Relaxed surfaces of Co2OsGe2As4 (P21/c)

Miller indices refer to the conventional cell with roughly a = 8.7 Å, b = 6.0 Å, c = 6.2 Å, beta = 118.0°. A slab's termination, or an adsorbate's site, needn't be the most stable one. Unless it was free, the lattice is the bulk crystal's, which may come from another functional.

A (100) slab (16 As, 8 Co, 8 Ge and 4 Os atoms), relaxed in r2SCAN with the first 12 atoms held:
36
Lattice="6.0956 0 0 0 6.1524 0 0 0 27.8389" pbc="T T F"
As 2.239 2.341 12.163
As 0.809 5.418 12.163
Os 3.048 0.09 12.62
Os 0 3.166 12.62
As 5.287 0.915 13.076
As 3.856 3.991 13.076
Ge 2.16 0.966 14.763
Ge 0.888 4.042 14.763
Co 6.051 1.763 15.191
Co 3.093 4.839 15.191
As 3.829 2.635 15.631
As 5.315 5.712 15.631
Ge 0.945 1.882 7.302
Ge 2.103 4.958 7.302
Co 3.065 2.808 7.757
Co 6.079 5.884 7.757
As 3.856 0.623 7.873
As 5.287 3.699 7.873
As 0.778 0.626 9.673
As 2.269 3.703 9.673
Co 3.001 1.479 10.051
Co 0.047 4.555 10.051
Ge 5.192 2.352 10.433
Ge 3.951 5.428 10.433
As 0.78 2.72 17.195
As 2.268 5.796 17.195
Co 0.083 0.563 17.599
Co 2.965 3.639 17.599
Ge 3.953 1.347 18.016
Ge 5.191 4.423 18.016
As 0.841 1.335 19.907
As 2.207 4.411 19.907
Os 3.116 2.188 20.071
Os 6.027 5.265 20.071
As 5.274 3.049 20.574
As 3.869 6.125 20.574

A (30-2) slab (40 As, 20 Co, 20 Ge and 10 Os atoms), relaxed in r2SCAN:
90
Lattice="6.0956 0 0 0 18.3585 0 0 0 25.5097" pbc="T T F"
As 2.252 1.983 7.28
As 2.21 8.101 7.281
As 0.795 11.163 7.28
As 0.838 17.28 7.281
Ge 0.98 4.911 7.35
Ge 2.067 14.091 7.35
Co 3.074 4.046 7.77
Os 0.057 7.167 7.759
Co 6.069 13.225 7.77
Os 2.991 16.346 7.759
Co 0.158 1.042 7.927
As 3.876 6.257 7.912
Co 2.89 10.221 7.927
As 5.267 15.436 7.912
Ge 3.972 0.226 8.027
As 5.297 3.159 7.963
Ge 5.171 9.405 8.027
As 3.846 12.338 7.963
Ge 2.148 3.141 9.717
Ge 0.9 12.321 9.717
As 0.774 6.328 9.834
As 2.274 15.507 9.834
As 0.802 0.183 9.885
As 2.246 9.363 9.885
Co 6.028 2.412 10.164
Os 3.027 5.468 10.191
Co 3.115 11.591 10.164
Os 0.021 14.647 10.191
Co 0.022 8.529 10.326
Co 3.026 17.708 10.326
As 3.84 1.51 10.59
As 5.255 4.589 10.624
As 5.304 10.689 10.59
As 3.889 13.769 10.624
Ge 3.934 7.677 10.684
Ge 5.209 16.856 10.684
Ge 0.889 1.475 12.267
As 2.245 4.574 12.32
Ge 2.159 10.655 12.267
As 0.802 13.753 12.32
As 0.762 7.658 12.39
As 2.286 16.838 12.39
Co 3.105 0.66 12.674
Co 6.038 9.839 12.674
Os 0 3.72 12.755
Co 2.991 6.781 12.836
Os 3.048 12.9 12.755
Co 0.057 15.96 12.836
As 3.81 8.962 13.12
As 5.333 18.141 13.12
As 3.85 2.867 13.19
Ge 5.207 5.965 13.243
As 5.293 12.046 13.19
Ge 3.936 15.145 13.243
Ge 0.886 8.943 14.826
Ge 2.162 18.122 14.826
As 0.841 2.852 14.886
As 2.256 5.931 14.92
As 2.207 12.031 14.886
As 0.792 15.11 14.92
Co 3.07 8.091 15.183
Co 6.074 17.27 15.183
Os 3.069 1.973 15.319
Co 0.067 5.029 15.346
Os 6.075 11.152 15.319
Co 2.98 14.208 15.346
As 5.293 7.258 15.625
As 3.85 16.437 15.625
As 5.321 1.113 15.675
As 3.822 10.292 15.675
Ge 3.948 4.299 15.793
Ge 5.195 13.479 15.793
As 0.798 4.282 17.547
Ge 2.124 7.215 17.483
As 2.25 13.461 17.547
Ge 0.924 16.394 17.483
As 2.22 1.184 17.598
Co 5.938 6.399 17.583
As 0.828 10.363 17.598
Co 3.205 15.578 17.583
Co 3.022 3.395 17.739
Co 0.026 12.574 17.739
Os 6.038 0.274 17.751
Os 3.105 9.454 17.751
Ge 5.115 2.529 18.159
As 3.843 5.457 18.23
As 5.258 8.519 18.228
Ge 4.028 11.709 18.159
As 5.3 14.637 18.23
As 3.885 17.698 18.228

A (010) slab (16 As, 8 Co, 8 Ge and 4 Os atoms), relaxed in r2SCAN:
36
Lattice="6.1524 0 0 2.1109 7.5731 0 0 0 25.2996" pbc="T T F"
As 4.993 4.31 7.114
As 3.614 6.871 7.291
Ge 6.452 1.554 7.577
Os 7.149 3.783 8.131
Co 5.72 6.284 8.177
Co 2.462 1.224 8.371
As 3.334 3.355 8.817
As 4.611 0.695 8.9
Ge 1.923 5.927 8.975
As 6.37 3.36 10.316
Ge 4.959 5.935 10.297
As 1.596 0.769 10.45
Co 5.552 1.259 11.058
Os 4.124 3.786 11.122
Co 2.722 6.328 11.192
As 1.886 4.25 11.933
As 6.682 6.812 11.899
Ge 3.303 1.657 12.038
Ge 6.38 1.657 13.262
As 4.962 4.25 13.367
As 3.606 6.812 13.4
Co 5.798 6.328 14.107
Co 2.475 1.259 14.242
Os 7.2 3.786 14.177
As 4.673 0.769 14.85
As 3.293 3.36 14.983
Ge 1.883 5.935 15.003
Ge 4.999 5.927 16.324
As 1.534 0.695 16.4
As 6.41 3.355 16.483
Co 5.539 1.224 16.929
Co 2.644 6.284 17.123
Os 4.073 3.783 17.168
Ge 3.376 1.554 17.722
As 6.691 6.871 18.009
As 1.917 4.31 18.185

A (011) slab (24 As, 12 Co, 12 Ge and 6 Os atoms), relaxed in r2SCAN:
54
Lattice="8.5841 0 0 2.8967 8.162 0 0 0 26.3299" pbc="T T F"
Ge 0.915 2.462 7.149
As 7.508 3.986 7.677
As 4.315 4.335 7.809
As 2.909 0.415 8.395
As 5.744 0.527 8.376
Ge 8.528 0.491 8.475
Os 2.781 2.771 8.962
Co 5.8 2.861 9.037
Os 4.343 6.757 9.078
Co 9.911 6.923 9.218
Co 7.25 7.017 9.283
Co 8.492 2.723 9.352
As 2.704 5.099 9.877
As 8.509 5.144 9.898
Ge 5.853 5.07 9.976
Ge 4.311 2.3 10.927
As 1.411 2.176 10.953
As 7.019 2.201 11.008
As 4.311 7.839 11.276
Ge 9.911 7.902 11.306
As 7.188 7.973 11.378
As 2.843 4.995 12.385
As 5.762 4.963 12.428
Ge 8.49 5.062 12.483
Co 4.282 3.28 13.124
Co 5.743 7.271 13.096
Os 1.395 3.219 13.165
Co 7.093 3.158 13.206
Os 2.844 7.3 13.165
Co 8.528 7.329 13.234
Ge 2.885 1.376 13.847
As 8.532 1.443 13.945
As 5.613 1.475 13.902
As 7.083 6.627 14.951
Ge 4.361 6.698 15.024
As 9.961 6.761 15.054
As 4.356 4.237 15.322
Ge 7.064 4.138 15.403
As 9.963 4.262 15.377
As 2.866 1.294 16.432
Ge 5.522 1.368 16.354
As 8.671 1.339 16.453
Co 2.883 3.715 16.978
Co 7.021 7.583 17.047
Co 4.361 7.677 17.112
Co 5.575 3.577 17.293
Os 9.929 7.843 17.251
Os 8.593 3.667 17.368
Ge 2.847 5.946 17.855
As 8.466 6.023 17.935
As 5.631 5.911 17.954
As 7.059 2.103 18.52
As 3.867 2.452 18.653
Ge 1.876 3.976 19.181
